Relaxed structures from a DFT study of an adlayer of OH on Si/Ti-terminated C54-TiSi2(131) (axes a < b < c)

They can include metastable forms and reference structures, such as a clean host or a free molecule. Learned potentials proposed many of the starting structures, and made any amorphous part.

A slab (H15O15Si48Ti24), relaxed in rev-vdW-DF2 with the first 36 atoms held:
102
Lattice="11.2998 0 0 -0.3276 9.7828 0 0 0 25" pbc="T T F"
Ti 2.534 0.134 6.02
Si -0.004 1.211 6
Si 8.731 2.317 6.04
Ti 6.192 3.394 6.02
Si 3.653 4.472 6
Si 1.088 5.578 6.04
Ti 9.849 6.655 6.02
Si 7.311 7.733 6
Si 4.746 8.839 6.04
Si 6.667 0.95 6.575
Si 4.103 2.057 6.615
Ti 1.564 3.134 6.596
Si 10.325 4.211 6.575
Si 7.76 5.317 6.615
Ti 5.221 6.395 6.596
Si 2.682 7.472 6.575
Si 0.117 8.578 6.615
Ti 8.879 9.656 6.596
Si 4.083 0.167 8.302
Si 1.518 1.274 8.342
Ti 10.279 2.351 8.322
Si 7.74 3.428 8.302
Si 5.175 4.535 8.342
Ti 2.636 5.612 8.322
Si 0.098 6.689 8.302
Si 8.832 7.796 8.342
Ti 6.294 8.873 8.322
Si 8.189 1.013 8.918
Ti 5.651 2.09 8.898
Si 3.112 3.168 8.878
Si 0.547 4.274 8.918
Ti 9.308 5.351 8.898
Si 6.769 6.428 8.878
Si 4.204 7.535 8.918
Ti 1.666 8.612 8.898
Si 10.427 9.69 8.878
Si 0.505 2.409 10.565
Si 4.132 5.67 10.599
Si 7.778 8.93 10.577
Si 5.559 0.239 10.664
Ti 3.029 1.314 10.697
Si 9.238 3.49 10.675
Ti 6.697 4.578 10.663
Si 1.604 6.764 10.66
Ti 10.336 7.876 10.698
Si 7.216 2.112 11.114
Si 4.61 3.241 11.126
Ti 9.72 1.029 11.222
Si 10.829 5.436 11.166
Si 8.22 6.538 11.245
Si 0.91 0.037 11.32
Si 3.187 8.645 11.253
Ti 2.051 4.317 11.42
Ti 5.706 7.574 11.379
Si 8.379 4.582 12.692
Si 0.69 7.82 12.703
Si 4.602 1.398 12.765
Ti 10.816 3.591 12.822
Si 5.565 5.598 12.935
Ti 7.131 0.396 12.951
Si 1.857 2.346 12.977
Ti 3.177 6.757 12.958
Si 9.194 8.995 12.956
Si 7.285 7.647 13.336
Si 11.007 1.267 13.411
Si 3.702 4.175 13.419
Ti 6.285 3.176 13.501
Si 0.998 5.526 13.615
Ti 9.848 6.579 13.579
Si 4.687 8.867 13.633
Ti 2.205 9.753 13.604
O 7.726 1.813 14.193
Si 8.959 2.902 14.353
O 6.141 5.082 14.518
O 4.323 7.492 14.648
O 9.73 8.46 14.562
O 2.242 1.829 14.688
O 0.431 4.25 14.694
O 2.04 6.237 14.847
O 5.764 9.585 14.872
H 6.71 5.772 14.975
O 7.25 7.305 15.022
H 10.414 9.041 14.996
O 11.195 0.811 15.06
H 2.797 2.533 15.136
O 3.511 4.023 15.166
H 1.814 7.151 15.193
H 5.838 0.668 15.266
H 11.113 4.705 15.331
H 3.67 7.815 15.322
H 0.686 1.316 15.376
O 9.864 5.886 15.433
O 2.16 8.851 15.378
H 2.999 4.795 15.511
H 6.751 8.016 15.485
O 5.725 2.652 15.639
H 4.975 3.291 15.796
O 8.672 3.497 15.886
H 9.052 4.419 15.949
H 9.636 6.608 16.046
H 6.522 2.981 16.112
H 1.926 9.383 16.157

A slab (H16O16Si48Ti24), relaxed in rev-vdW-DF2 with the first 36 atoms held:
104
Lattice="11.2998 0 0 -0.3276 9.7828 0 0 0 25" pbc="T T F"
Ti 2.534 0.134 6.02
Si -0.004 1.211 6
Si 8.731 2.317 6.04
Ti 6.192 3.394 6.02
Si 3.653 4.472 6
Si 1.088 5.578 6.04
Ti 9.849 6.655 6.02
Si 7.311 7.733 6
Si 4.746 8.839 6.04
Si 6.667 0.95 6.575
Si 4.103 2.057 6.615
Ti 1.564 3.134 6.596
Si 10.325 4.211 6.575
Si 7.76 5.317 6.615
Ti 5.221 6.395 6.596
Si 2.682 7.472 6.575
Si 0.117 8.578 6.615
Ti 8.879 9.656 6.596
Si 4.083 0.167 8.302
Si 1.518 1.274 8.342
Ti 10.279 2.351 8.322
Si 7.74 3.428 8.302
Si 5.175 4.535 8.342
Ti 2.636 5.612 8.322
Si 0.098 6.689 8.302
Si 8.832 7.796 8.342
Ti 6.294 8.873 8.322
Si 8.189 1.013 8.918
Ti 5.651 2.09 8.898
Si 3.112 3.168 8.878
Si 0.547 4.274 8.918
Ti 9.308 5.351 8.898
Si 6.769 6.428 8.878
Si 4.204 7.535 8.918
Ti 1.666 8.612 8.898
Si 10.427 9.69 8.878
Si 7.799 8.901 10.542
Si 0.505 2.421 10.571
Si 4.116 5.675 10.581
Si 5.564 0.249 10.717
Ti 3.038 1.333 10.69
Si 9.263 3.473 10.671
Ti 6.703 4.585 10.653
Si 1.605 6.793 10.686
Ti 10.336 7.867 10.697
Si 7.223 2.121 11.106
Ti 9.719 1.008 11.191
Si 4.613 3.244 11.16
Si 10.838 5.424 11.223
Ti 5.721 7.546 11.232
Si 0.924 0.026 11.259
Si 8.232 6.526 11.312
Si 3.222 8.673 11.256
Ti 2.059 4.35 11.409
Si 8.428 4.523 12.68
Si 0.685 7.827 12.745
Si 4.619 1.357 12.765
Si 5.585 5.64 12.842
Ti 10.757 3.546 12.93
Si 9.135 8.994 12.933
Ti 7.086 0.458 12.986
Si 1.882 2.464 12.962
Ti 3.226 6.881 13.014
Si 11.166 1.171 13.238
Si 7.139 7.756 13.244
Si 3.718 4.288 13.383
Ti 6.31 3.203 13.492
Ti 9.803 6.608 13.546
Ti 2.422 0.096 13.556
Si 1.022 5.566 13.592
O 7.718 1.861 14.169
O 6.176 5.117 14.446
Si 4.227 9.088 14.488
O 2.291 2.023 14.638
O 9.539 8.482 14.622
O 0.505 0.292 14.659
O 0.394 4.349 14.691
Si 9.123 2.582 14.794
H 6.931 5.623 14.835
O 2.08 6.269 14.873
O 7.16 7.341 14.937
O 4.432 7.466 14.877
H 10.336 8.989 14.946
H 2.831 2.757 15.066
O 3.574 4.15 15.144
H 5.355 7.22 15.136
O 5.652 9.759 15.106
H 11.03 4.831 15.279
H 1.779 7.098 15.292
H 0.55 0.942 15.396
H 5.909 0.919 15.401
O 9.805 5.904 15.433
H 7.824 7.918 15.375
H 3.066 4.933 15.484
O 2.914 9.427 15.583
O 5.755 2.766 15.659
H 4.992 3.402 15.768
O 9.749 1.5 15.948
O 8.357 3.672 15.871
H 8.793 4.569 15.856
H 3.202 0.526 15.998
H 6.577 3.189 16.032
H 9.835 6.606 16.106
H 9.317 1.61 16.813

A slab (H16O16Si48Ti24), relaxed in rev-vdW-DF2 with the first 36 atoms held:
104
Lattice="11.2998 0 0 -0.3276 9.7828 0 0 0 25" pbc="T T F"
Ti 2.534 0.134 6.02
Si -0.004 1.211 6
Si 8.731 2.317 6.04
Ti 6.192 3.394 6.02
Si 3.653 4.472 6
Si 1.088 5.578 6.04
Ti 9.849 6.655 6.02
Si 7.311 7.733 6
Si 4.746 8.839 6.04
Si 6.667 0.95 6.575
Si 4.103 2.057 6.615
Ti 1.564 3.134 6.596
Si 10.325 4.211 6.575
Si 7.76 5.317 6.615
Ti 5.221 6.395 6.596
Si 2.682 7.472 6.575
Si 0.117 8.578 6.615
Ti 8.879 9.656 6.596
Si 4.083 0.167 8.302
Si 1.518 1.274 8.342
Ti 10.279 2.351 8.322
Si 7.74 3.428 8.302
Si 5.175 4.535 8.342
Ti 2.636 5.612 8.322
Si 0.098 6.689 8.302
Si 8.832 7.796 8.342
Ti 6.294 8.873 8.322
Si 8.189 1.013 8.918
Ti 5.651 2.09 8.898
Si 3.112 3.168 8.878
Si 0.547 4.274 8.918
Ti 9.308 5.351 8.898
Si 6.769 6.428 8.878
Si 4.204 7.535 8.918
Ti 1.666 8.612 8.898
Si 10.427 9.69 8.878
Si 5.617 0.209 10.602
Ti 3.03 1.307 10.646
Si 0.503 2.43 10.586
Si 4.119 5.682 10.594
Si 1.584 6.75 10.629
Ti 10.345 7.844 10.647
Si 7.803 8.919 10.57
Si 9.258 3.479 10.683
Ti 6.673 4.565 10.679
Si 0.907 0.016 11.224
Si 7.251 2.117 11.233
Si 4.555 3.259 11.208
Si 10.805 5.402 11.224
Si 3.191 8.635 11.185
Ti 9.738 1.035 11.264
Si 8.239 6.489 11.288
Ti 2.033 4.343 11.384
Ti 5.711 7.578 11.363
Si 4.669 1.248 12.576
Si 0.651 7.821 12.639
Si 8.312 4.468 12.7
Si 5.548 5.615 12.894
Si 9.268 8.967 12.911
Si 2.007 2.406 12.956
Ti 10.795 3.581 12.978
Ti 3.159 6.864 12.96
Ti 7.191 0.409 13.093
Si -0.004 1.15 13.296
Si 7.302 7.683 13.27
Si 3.585 4.385 13.419
Ti 6.109 3.203 13.476
Ti 2.203 9.747 13.526
Ti 9.748 6.487 13.636
Si 0.98 5.633 13.66
Si 4.74 8.855 13.696
O 9.875 8.423 14.468
O 2.575 1.835 14.551
O 6.09 5.111 14.59
O 0.748 4.223 14.664
O 7.76 6.971 14.745
O 4.409 7.469 14.704
H 3.497 2.077 14.831
O 8.471 0.75 14.905
Si 8.17 2.442 14.864
O 9.754 3.049 14.893
H 7.169 6.175 14.941
O 1.962 6.43 14.87
O 5.629 9.722 14.93
O 0.078 0.765 14.992
H 10.426 9.113 14.955
H 5.264 5.128 15.146
H 5.559 0.829 15.199
O 5.25 2.441 15.2
O 3.58 4.417 15.161
H 1.792 7.388 15.159
H 9.728 4.023 15.26
O 2.187 8.94 15.319
H 0.199 4.525 15.43
O 9.977 5.548 15.417
H 3.811 7.766 15.431
H 10.942 1.492 15.49
H 2.933 5.093 15.476
H 7.998 0.268 15.615
H 4.7 3.104 15.675
H 1.743 9.537 15.95
H 9.406 5.96 16.09
O 7.708 2.843 16.415
H 6.732 2.79 16.469

A slab (H16O16Si48Ti24), relaxed in rev-vdW-DF2 with the first 36 atoms held:
104
Lattice="11.2998 0 0 -0.3276 9.7828 0 0 0 25" pbc="T T F"
Ti 2.534 0.134 6.02
Si -0.004 1.211 6
Si 8.731 2.317 6.04
Ti 6.192 3.394 6.02
Si 3.653 4.472 6
Si 1.088 5.578 6.04
Ti 9.849 6.655 6.02
Si 7.311 7.733 6
Si 4.746 8.839 6.04
Si 6.667 0.95 6.575
Si 4.103 2.057 6.615
Ti 1.564 3.134 6.596
Si 10.325 4.211 6.575
Si 7.76 5.317 6.615
Ti 5.221 6.395 6.596
Si 2.682 7.472 6.575
Si 0.117 8.578 6.615
Ti 8.879 9.656 6.596
Si 4.083 0.167 8.302
Si 1.518 1.274 8.342
Ti 10.279 2.351 8.322
Si 7.74 3.428 8.302
Si 5.175 4.535 8.342
Ti 2.636 5.612 8.322
Si 0.098 6.689 8.302
Si 8.832 7.796 8.342
Ti 6.294 8.873 8.322
Si 8.189 1.013 8.918
Ti 5.651 2.09 8.898
Si 3.112 3.168 8.878
Si 0.547 4.274 8.918
Ti 9.308 5.351 8.898
Si 6.769 6.428 8.878
Si 4.204 7.535 8.918
Ti 1.666 8.612 8.898
Si 10.427 9.69 8.878
Si 0.499 2.395 10.536
Si 4.141 5.651 10.568
Si 7.807 8.899 10.552
Si 5.627 0.265 10.711
Ti 3.04 1.308 10.714
Si 9.254 3.495 10.691
Ti 6.704 4.601 10.666
Si 1.629 6.782 10.675
Ti 10.352 7.858 10.684
Ti 9.725 0.991 11.198
Si 7.218 2.187 11.19
Si 10.833 5.429 11.159
Ti 5.735 7.564 11.239
Si 0.612 9.776 11.24
Si 4.616 3.198 11.269
Si 3.262 8.665 11.255
Ti 2.038 4.316 11.354
Si 8.246 6.503 11.355
Si 0.719 7.762 12.741
Si 4.73 1.12 12.829
Si 8.349 4.44 12.759
Ti 7.261 0.507 12.941
Si 1.825 2.412 12.91
Ti 10.798 3.614 12.862
Si 5.635 5.723 12.886
Si 9.214 8.893 12.897
Ti 3.244 6.904 13.015
Si 3.677 4.431 13.139
Si 11.061 1.192 13.278
Si 7.119 7.843 13.28
Ti 2.395 0.037 13.522
Ti 6.098 3.279 13.536
Ti 9.833 6.494 13.525
Si 1.086 5.517 13.622
O 9.982 2.266 14.432
O 2.308 1.975 14.596
O 6.138 5.227 14.555
O 9.643 8.368 14.605
O 0.466 0.358 14.666
O 4.105 3.726 14.684
O 0.384 4.308 14.709
Si 4.109 9.171 14.754
H 3.065 2.538 14.918
Si 8.09 2.474 14.885
H 6.897 5.749 14.919
O 2.188 6.157 14.85
O 4.462 7.548 14.909
O 7.173 7.474 14.99
H 10.418 8.873 14.961
O 8.045 0.758 15.056
H 0.915 1.038 15.227
H 10.432 2.592 15.247
H 10.984 4.821 15.239
H 5.391 7.343 15.175
H 4.397 4.449 15.282
H 1.91 6.959 15.339
H 7.973 7.927 15.348
O 9.703 5.758 15.415
O 6.372 2.594 15.533
H 7.287 0.403 15.583
O 2.555 9.162 15.568
H 5.542 1.103 15.788
O 5.441 0.117 15.875
H 9.006 4.262 15.974
H 9.751 6.445 16.103
H 6.356 3.301 16.206
O 8.649 3.357 16.201
H 2.798 0.038 16.283

A slab (H16O16Si48Ti24), relaxed in rev-vdW-DF2 with the first 36 atoms held:
104
Lattice="11.2998 0 0 -0.3276 9.7828 0 0 0 25" pbc="T T F"
Ti 2.534 0.134 6.02
Si -0.004 1.211 6
Si 8.731 2.317 6.04
Ti 6.192 3.394 6.02
Si 3.653 4.472 6
Si 1.088 5.578 6.04
Ti 9.849 6.655 6.02
Si 7.311 7.733 6
Si 4.746 8.839 6.04
Si 6.667 0.95 6.575
Si 4.103 2.057 6.615
Ti 1.564 3.134 6.596
Si 10.325 4.211 6.575
Si 7.76 5.317 6.615
Ti 5.221 6.395 6.596
Si 2.682 7.472 6.575
Si 0.117 8.578 6.615
Ti 8.879 9.656 6.596
Si 4.083 0.167 8.302
Si 1.518 1.274 8.342
Ti 10.279 2.351 8.322
Si 7.74 3.428 8.302
Si 5.175 4.535 8.342
Ti 2.636 5.612 8.322
Si 0.098 6.689 8.302
Si 8.832 7.796 8.342
Ti 6.294 8.873 8.322
Si 8.189 1.013 8.918
Ti 5.651 2.09 8.898
Si 3.112 3.168 8.878
Si 0.547 4.274 8.918
Ti 9.308 5.351 8.898
Si 6.769 6.428 8.878
Si 4.204 7.535 8.918
Ti 1.666 8.612 8.898
Si 10.427 9.69 8.878
Si 0.51 2.412 10.548
Si 7.802 8.898 10.549
Si 4.12 5.666 10.585
Si 5.614 0.272 10.716
Ti 3.046 1.317 10.696
Si 9.271 3.489 10.688
Ti 6.688 4.601 10.688
Si 1.625 6.783 10.673
Ti 10.339 7.852 10.677
Si 7.237 2.17 11.149
Ti 9.718 0.998 11.187
Si 4.578 3.227 11.245
Si 10.833 5.421 11.197
Ti 5.72 7.567 11.243
Si 0.613 9.771 11.214
Si 3.249 8.671 11.263
Ti 2.047 4.34 11.388
Si 8.224 6.525 11.377
Si 8.375 4.462 12.742
Si 0.68 7.793 12.723
Si 4.683 1.22 12.803
Si 1.903 2.449 12.942
Ti 10.786 3.57 12.915
Si 5.58 5.698 12.888
Si 9.184 8.925 12.905
Ti 7.243 0.54 12.958
Ti 3.219 6.904 13.018
Si 11.211 1.131 13.144
Si 7.083 7.864 13.289
Ti 6.17 3.289 13.394
Si 3.664 4.375 13.361
Ti 2.381 0.051 13.529
Ti 9.811 6.523 13.547
Si 1.047 5.568 13.616
O 9.835 2.474 14.548
O 6.162 5.191 14.49
O 2.318 1.988 14.629
O 9.615 8.408 14.608
O 0.433 0.407 14.665
O 0.415 4.342 14.707
Si 4.108 9.155 14.719
Si 8.062 2.551 14.924
H 6.926 5.689 14.869
O 2.095 6.285 14.882
O 4.441 7.531 14.911
H 2.903 2.708 15.046
O 7.16 7.457 14.982
H 10.375 8.936 14.964
O 7.98 0.832 15.074
O 3.594 4.097 15.079
H 0.887 1.125 15.18
H 10.997 4.829 15.243
H 5.357 7.295 15.192
H 1.832 7.133 15.295
O 6.179 2.625 15.36
H 10.327 2.669 15.373
O 9.729 5.772 15.426
H 7.939 7.93 15.357
H 3.115 4.854 15.495
O 2.55 9.17 15.54
H 7.219 0.463 15.588
H 5.492 1.136 15.702
O 5.429 0.141 15.815
H 5.986 3.387 15.942
H 8.863 4.28 16.116
H 9.792 6.457 16.115
H 2.79 0.065 16.238
O 8.352 3.453 16.308

A slab (H17O17Si48Ti24), relaxed in rev-vdW-DF2 with the first 36 atoms held:
106
Lattice="11.2998 0 0 -0.3276 9.7828 0 0 0 25" pbc="T T F"
Ti 2.534 0.134 6.02
Si -0.004 1.211 6
Si 8.731 2.317 6.04
Ti 6.192 3.394 6.02
Si 3.653 4.472 6
Si 1.088 5.578 6.04
Ti 9.849 6.655 6.02
Si 7.311 7.733 6
Si 4.746 8.839 6.04
Si 6.667 0.95 6.575
Si 4.103 2.057 6.615
Ti 1.564 3.134 6.596
Si 10.325 4.211 6.575
Si 7.76 5.317 6.615
Ti 5.221 6.395 6.596
Si 2.682 7.472 6.575
Si 0.117 8.578 6.615
Ti 8.879 9.656 6.596
Si 4.083 0.167 8.302
Si 1.518 1.274 8.342
Ti 10.279 2.351 8.322
Si 7.74 3.428 8.302
Si 5.175 4.535 8.342
Ti 2.636 5.612 8.322
Si 0.098 6.689 8.302
Si 8.832 7.796 8.342
Ti 6.294 8.873 8.322
Si 8.189 1.013 8.918
Ti 5.651 2.09 8.898
Si 3.112 3.168 8.878
Si 0.547 4.274 8.918
Ti 9.308 5.351 8.898
Si 6.769 6.428 8.878
Si 4.204 7.535 8.918
Ti 1.666 8.612 8.898
Si 10.427 9.69 8.878
Si 5.593 0.24 10.616
Ti 3.029 1.326 10.63
Si 0.533 2.367 10.606
Si 9.362 3.469 10.597
Si 4.161 5.615 10.572
Si 1.633 6.704 10.586
Si 7.851 8.938 10.588
Ti 6.685 4.592 10.697
Ti 10.337 7.851 10.694
Si 7.243 2.149 11.127
Ti 2.085 4.287 11.223
Si 10.921 5.439 11.21
Ti 5.691 7.575 11.208
Si 3.206 8.639 11.167
Si 4.619 3.208 11.304
Si 8.266 6.495 11.27
Si 0.632 9.745 11.325
Ti 9.768 1.051 11.505
Si 8.315 4.445 12.727
Si 0.727 7.737 12.715
Ti 7.127 0.367 12.864
Si 4.547 1.301 12.922
Ti 10.903 3.654 12.897
Ti 3.006 6.667 12.867
Si 2.18 2.45 12.98
Si 5.535 5.663 12.973
Si 7.283 7.599 13.171
Si 4.753 8.76 13.332
Si 9.142 9.077 13.352
Si 0.256 1.148 13.482
Ti 6.232 3.061 13.467
Ti 9.72 6.526 13.537
Si 8.851 2.32 13.559
Ti 2.284 9.64 13.566
Si 3.647 4.347 13.686
O 11.027 8.018 14.183
O 6.396 6.564 14.279
O 7.557 1.65 14.385
O -0.126 5.221 14.436
O 8.39 5.208 14.363
O 3.617 7.938 14.399
H 7.512 5.759 14.519
O 4.957 1.802 14.681
O 5.791 9.243 14.678
O 9.811 3.017 14.848
Si 1.523 5.731 14.942
H 5.755 0.298 15.078
H 0.164 7.731 15.062
O 8.981 9.391 15.14
O 0.084 1.097 15.218
H 4.265 2.319 15.16
H 10.754 4.708 15.174
H 8.487 0.124 15.296
H 10.437 2.353 15.285
O 3.945 4.116 15.408
H 3.778 7.942 15.364
H 10.654 0.449 15.45
H 7.561 4.162 15.525
O 2.062 9.563 15.474
O 6.664 3.758 15.659
H 4.869 4.322 15.668
H 1.674 0.366 15.806
H 6.839 2.837 15.945
O 9.421 6.982 15.865
H 1.699 7.919 15.883
H 9.145 7.946 15.857
O 1.508 4.44 16.005
O 1.246 7.03 16
H 2.411 4.159 16.255
H 8.71 6.484 16.3

A slab (H17O17Si48Ti24), relaxed in rev-vdW-DF2 with the first 36 atoms held:
106
Lattice="11.2998 0 0 -0.3276 9.7828 0 0 0 25" pbc="T T F"
Ti 2.534 0.134 6.02
Si -0.004 1.211 6
Si 8.731 2.317 6.04
Ti 6.192 3.394 6.02
Si 3.653 4.472 6
Si 1.088 5.578 6.04
Ti 9.849 6.655 6.02
Si 7.311 7.733 6
Si 4.746 8.839 6.04
Si 6.667 0.95 6.575
Si 4.103 2.057 6.615
Ti 1.564 3.134 6.596
Si 10.325 4.211 6.575
Si 7.76 5.317 6.615
Ti 5.221 6.395 6.596
Si 2.682 7.472 6.575
Si 0.117 8.578 6.615
Ti 8.879 9.656 6.596
Si 4.083 0.167 8.302
Si 1.518 1.274 8.342
Ti 10.279 2.351 8.322
Si 7.74 3.428 8.302
Si 5.175 4.535 8.342
Ti 2.636 5.612 8.322
Si 0.098 6.689 8.302
Si 8.832 7.796 8.342
Ti 6.294 8.873 8.322
Si 8.189 1.013 8.918
Ti 5.651 2.09 8.898
Si 3.112 3.168 8.878
Si 0.547 4.274 8.918
Ti 9.308 5.351 8.898
Si 6.769 6.428 8.878
Si 4.204 7.535 8.918
Ti 1.666 8.612 8.898
Si 10.427 9.69 8.878
Si 5.584 0.238 10.645
Ti 3.047 1.32 10.603
Si 0.544 2.378 10.55
Si 9.358 3.474 10.589
Si 4.175 5.612 10.57
Si 1.648 6.723 10.593
Si 7.83 8.912 10.6
Ti 6.709 4.572 10.698
Ti 10.335 7.855 10.697
Si 7.23 2.123 11.157
Ti 2.087 4.305 11.168
Si 10.924 5.455 11.189
Si 3.184 8.661 11.238
Si 4.64 3.185 11.314
Si 8.274 6.478 11.264
Ti 5.681 7.57 11.275
Si 0.646 9.719 11.289
Ti 9.755 1.04 11.4
Si 8.352 4.423 12.722
Si 0.782 7.735 12.735
Ti 10.947 3.659 12.85
Ti 7.067 0.312 12.869
Si 2.231 2.502 12.883
Si 5.528 5.585 12.895
Ti 3.045 6.663 12.891
Si 4.534 1.27 12.981
Si 0.233 1.224 13.177
Si 7.318 7.565 13.184
Si 9.131 9.166 13.289
Si 8.898 2.279 13.465
Ti 6.227 3.077 13.523
Si 4.653 8.685 13.493
Ti 2.465 0.026 13.608
Si 3.644 4.341 13.698
Ti 9.678 6.584 13.68
O -0.166 7.959 14.2
O 8.502 5.108 14.318
O 6.331 6.564 14.329
O -0.122 5.182 14.39
O 7.701 1.582 14.519
O 3.927 7.535 14.586
O 4.984 1.826 14.722
O 5.8 9.294 14.691
O 0.515 0.828 14.832
O 9.968 2.877 14.771
Si 1.538 5.611 14.907
H 7.76 4.675 14.969
O 9.112 9.562 15.016
H 5.743 0.323 15.12
H 8.161 0.882 15.099
H 10.747 4.644 15.106
H 6.68 6.088 15.113
H 0.23 7.635 15.077
H 11.097 0.207 15.153
H 10.557 2.227 15.222
H 4.321 2.384 15.201
H 3.44 8.088 15.271
O 3.973 4.136 15.404
O 6.629 4.054 15.419
H 9.084 8.641 15.494
O 2.434 9.273 15.514
H 4.942 4.281 15.599
O 9.282 7.157 15.596
O 1.491 4.236 15.872
O 1.252 6.832 16.049
H 1.79 7.663 15.978
H 6.9 3.374 16.061
H 8.723 6.588 16.147
H 2.323 0.05 16.176
H 2.381 4.008 16.206

A slab (H17O17Si48Ti24), relaxed in rev-vdW-DF2 with the first 36 atoms held:
106
Lattice="11.2998 0 0 -0.3276 9.7828 0 0 0 25" pbc="T T F"
Ti 2.534 0.134 6.02
Si -0.004 1.211 6
Si 8.731 2.317 6.04
Ti 6.192 3.394 6.02
Si 3.653 4.472 6
Si 1.088 5.578 6.04
Ti 9.849 6.655 6.02
Si 7.311 7.733 6
Si 4.746 8.839 6.04
Si 6.667 0.95 6.575
Si 4.103 2.057 6.615
Ti 1.564 3.134 6.596
Si 10.325 4.211 6.575
Si 7.76 5.317 6.615
Ti 5.221 6.395 6.596
Si 2.682 7.472 6.575
Si 0.117 8.578 6.615
Ti 8.879 9.656 6.596
Si 4.083 0.167 8.302
Si 1.518 1.274 8.342
Ti 10.279 2.351 8.322
Si 7.74 3.428 8.302
Si 5.175 4.535 8.342
Ti 2.636 5.612 8.322
Si 0.098 6.689 8.302
Si 8.832 7.796 8.342
Ti 6.294 8.873 8.322
Si 8.189 1.013 8.918
Ti 5.651 2.09 8.898
Si 3.112 3.168 8.878
Si 0.547 4.274 8.918
Ti 9.308 5.351 8.898
Si 6.769 6.428 8.878
Si 4.204 7.535 8.918
Ti 1.666 8.612 8.898
Si 10.427 9.69 8.878
Si 1.641 6.669 10.549
Si 5.59 0.253 10.633
Ti 3.037 1.288 10.576
Si 0.515 2.37 10.626
Si 9.312 3.48 10.635
Si 4.194 5.605 10.567
Ti 10.361 7.821 10.62
Si 7.867 8.95 10.6
Ti 6.681 4.612 10.727
Si 8.355 6.429 11.143
Si 3.197 8.65 11.138
Si 7.207 2.164 11.155
Si 4.637 3.144 11.243
Ti 2.107 4.259 11.245
Si 10.906 5.366 11.236
Ti 5.674 7.59 11.298
Si 0.603 9.738 11.311
Ti 9.725 1.102 11.518
Si 0.703 7.659 12.633
Ti 7.077 0.354 12.847
Si 2.157 2.334 12.83
Si 8.242 4.55 12.788
Ti 3.029 6.737 12.826
Si 7.552 7.784 12.892
Si 4.499 1.254 12.995
Ti 10.927 3.64 13.07
Si 5.592 5.856 13.142
Si 3.771 4.309 13.352
Si 0.205 1.12 13.513
Si 8.735 2.379 13.509
Si 4.65 8.709 13.453
Ti 2.162 9.567 13.482
Ti 6.135 3.106 13.598
Si 9.175 9.319 13.586
Ti 9.76 6.837 13.75
O 3.334 8.023 14.308
O 0.279 8.142 14.34
O 8.433 5.367 14.352
O 7.476 1.595 14.491
O 11.08 5.395 14.454
O 4.709 1.932 14.728
Si 1.632 5.213 14.668
H 7.565 5.772 14.677
O 1.155 3.536 14.781
O 6.039 6.26 14.784
O 5.723 9.074 14.769
O 9.633 3.003 14.89
H 0.695 7.582 15.043
O 3.414 4.464 15.14
H 7.894 1.007 15.2
H 9.074 3.747 15.222
H 6.044 8.223 15.156
O 0.193 1.171 15.27
H 5.143 1.234 15.269
H 10.68 5.189 15.329
H 6.003 5.341 15.307
O 8.884 9.699 15.282
O 6.387 3.939 15.437
H 0.654 3.036 15.469
H 3.435 3.566 15.542
O 2.516 0.243 15.622
H 10.628 0.786 15.591
O 9.477 7.296 15.706
H 9.059 8.776 15.715
H 1.553 0.536 15.757
H 5.928 3.413 16.111
H 2.342 9.175 16.073
O 1.496 6.031 16.151
H 8.818 6.75 16.167
H 2.367 6.148 16.568

A slab (H17O17Si48Ti24), relaxed in rev-vdW-DF2 with the first 36 atoms held:
106
Lattice="11.2998 0 0 -0.3276 9.7828 0 0 0 25" pbc="T T F"
Ti 2.534 0.134 6.02
Si -0.004 1.211 6
Si 8.731 2.317 6.04
Ti 6.192 3.394 6.02
Si 3.653 4.472 6
Si 1.088 5.578 6.04
Ti 9.849 6.655 6.02
Si 7.311 7.733 6
Si 4.746 8.839 6.04
Si 6.667 0.95 6.575
Si 4.103 2.057 6.615
Ti 1.564 3.134 6.596
Si 10.325 4.211 6.575
Si 7.76 5.317 6.615
Ti 5.221 6.395 6.596
Si 2.682 7.472 6.575
Si 0.117 8.578 6.615
Ti 8.879 9.656 6.596
Si 4.083 0.167 8.302
Si 1.518 1.274 8.342
Ti 10.279 2.351 8.322
Si 7.74 3.428 8.302
Si 5.175 4.535 8.342
Ti 2.636 5.612 8.322
Si 0.098 6.689 8.302
Si 8.832 7.796 8.342
Ti 6.294 8.873 8.322
Si 8.189 1.013 8.918
Ti 5.651 2.09 8.898
Si 3.112 3.168 8.878
Si 0.547 4.274 8.918
Ti 9.308 5.351 8.898
Si 6.769 6.428 8.878
Si 4.204 7.535 8.918
Ti 1.666 8.612 8.898
Si 10.427 9.69 8.878
Ti 3.063 1.286 10.537
Si 5.579 0.239 10.645
Si 0.553 2.385 10.559
Si 9.352 3.481 10.604
Si 4.188 5.608 10.554
Si 1.628 6.71 10.578
Si 7.83 8.92 10.607
Ti 6.714 4.576 10.697
Ti 10.33 7.851 10.718
Si 7.224 2.121 11.153
Ti 2.105 4.307 11.18
Si 10.918 5.43 11.245
Si 3.178 8.654 11.227
Si 4.647 3.154 11.267
Si 8.266 6.495 11.279
Ti 5.681 7.582 11.281
Si 0.646 9.726 11.289
Ti 9.748 1.057 11.386
Si 8.336 4.459 12.743
Si 0.775 7.724 12.743
Si 2.25 2.444 12.77
Ti 3.039 6.642 12.83
Ti 7.038 0.302 12.873
Si 5.539 5.615 12.88
Si 4.519 1.265 12.99
Ti 10.987 3.671 13.01
Si 0.204 1.227 13.174
Si 7.316 7.58 13.216
Si 9.126 9.212 13.302
Si 8.847 2.28 13.415
Ti 6.199 3.084 13.516
Si 4.603 8.661 13.517
Ti 2.43 0.045 13.614
Si 3.716 4.285 13.587
Ti 9.656 6.679 13.684
O 6.265 6.56 14.336
O -0.072 7.985 14.279
O 8.494 5.107 14.385
O 7.644 1.588 14.492
Si 1.525 5.411 14.511
O 11.036 5.381 14.488
O 3.812 7.516 14.576
O 4.956 1.847 14.734
O 1.313 3.658 14.654
O 5.744 9.275 14.705
O 0.576 0.835 14.793
O 9.882 2.832 14.764
H 7.664 4.769 14.955
O 9.137 9.623 15.023
H 5.684 0.303 15.137
H 8.132 0.948 15.11
H 9.411 3.623 15.118
H 6.514 6.062 15.147
H 0.38 7.693 15.104
H 11.087 0.344 15.178
H 4.253 2.362 15.203
H 3.217 8.079 15.2
O 3.789 4.157 15.334
O 6.511 4.113 15.403
H 10.695 5.258 15.404
H 1 3.246 15.486
H 9.137 8.702 15.499
O 2.496 9.359 15.487
H 4.732 4.336 15.59
O 9.315 7.202 15.659
H 6.737 3.451 16.081
O 1.543 5.993 16.094
H 8.566 6.77 16.1
H 1.828 9.617 16.142
H 2.445 6.046 16.454
